Relaxed crystal structures

MnS (Fm-3m), relaxed in HSE06:
{"group": "Fm-3m", "cell": {"a": 5.206}, "sites": [["Mn", "4a", 0, 0, 0], ["S", "4b", 0.5, 0.5, 0.5]]}

MnS (P63mc), relaxed in HSE06:
{"group": "P6_3mc", "cell": {"a": 3.985, "c": 6.464}, "sites": [["Mn", "2b", "1/3", "2/3", 0], ["S", "2b", "1/3", "2/3", 0.377]]}

Mn3GaN3 (Cm), relaxed in r2SCAN:
{"group": "Cm", "cell": {"a": 5.239, "b": 3.092, "c": 9.978, "beta": 91.59}, "sites": [["Mn", "2a", 0, 0, 0], ["Mn", "2a", 0.0372, 0, 0.5441], ["Mn", "2a", 0.3675, 0, 0.767], ["Ga", "2a", 0.6802, 0, 0.2757], ["N", "2a", 0.0205, 0, 0.3435], ["N", "2a", 0.6692, 0, 0.0781], ["N", "2a", 0.6994, 0, 0.6574]]}

CoMn3S4 (Pm), relaxed in r2SCAN:
{"group": "Pm", "cell": {"a": 6.666, "b": 3.868, "c": 6.365, "beta": 90.37}, "sites": [["Co", "1a", 0, 0, 0], ["Mn", "1b", 0.503, 0.5, 0.0025], ["Mn", "1a", 0.3306, 0, 0.5042], ["Mn", "1b", 0.8411, 0.5, 0.5059], ["S", "1a", -0.0008, 0, 0.361], ["S", "1b", 0.5038, 0.5, 0.3794], ["S", "1a", 0.3235, 0, 0.8815], ["S", "1b", 0.8432, 0.5, 0.8824]]}

Co3MnS4 (Pm), relaxed in r2SCAN:
{"group": "Pm", "cell": {"a": 6.456, "b": 3.757, "c": 6.209, "beta": 89.8}, "sites": [["Mn", "1a", 0, 0, 0], ["Co", "1b", 0.4976, 0.5, -0.0068], ["Co", "1a", 0.3338, 0, 0.4934], ["Co", "1b", 0.8246, 0.5, 0.4928], ["S", "1a", -0.0024, 0, 0.3823], ["S", "1b", 0.4953, 0.5, 0.3631], ["S", "1a", 0.3416, 0, 0.8624], ["S", "1b", 0.8231, 0.5, 0.8604]]}

CoMnS2 (P63mc), relaxed in r2SCAN:
{"group": "P6_3mc", "cell": {"a": 3.791, "c": 12.595}, "sites": [["Co", "2a", 0, 0, 0], ["S", "2a", 0, 0, 0.1809], ["Mn", "2b", "1/3", "2/3", 0.2534], ["S", "2b", "1/3", "2/3", 0.4427]]}
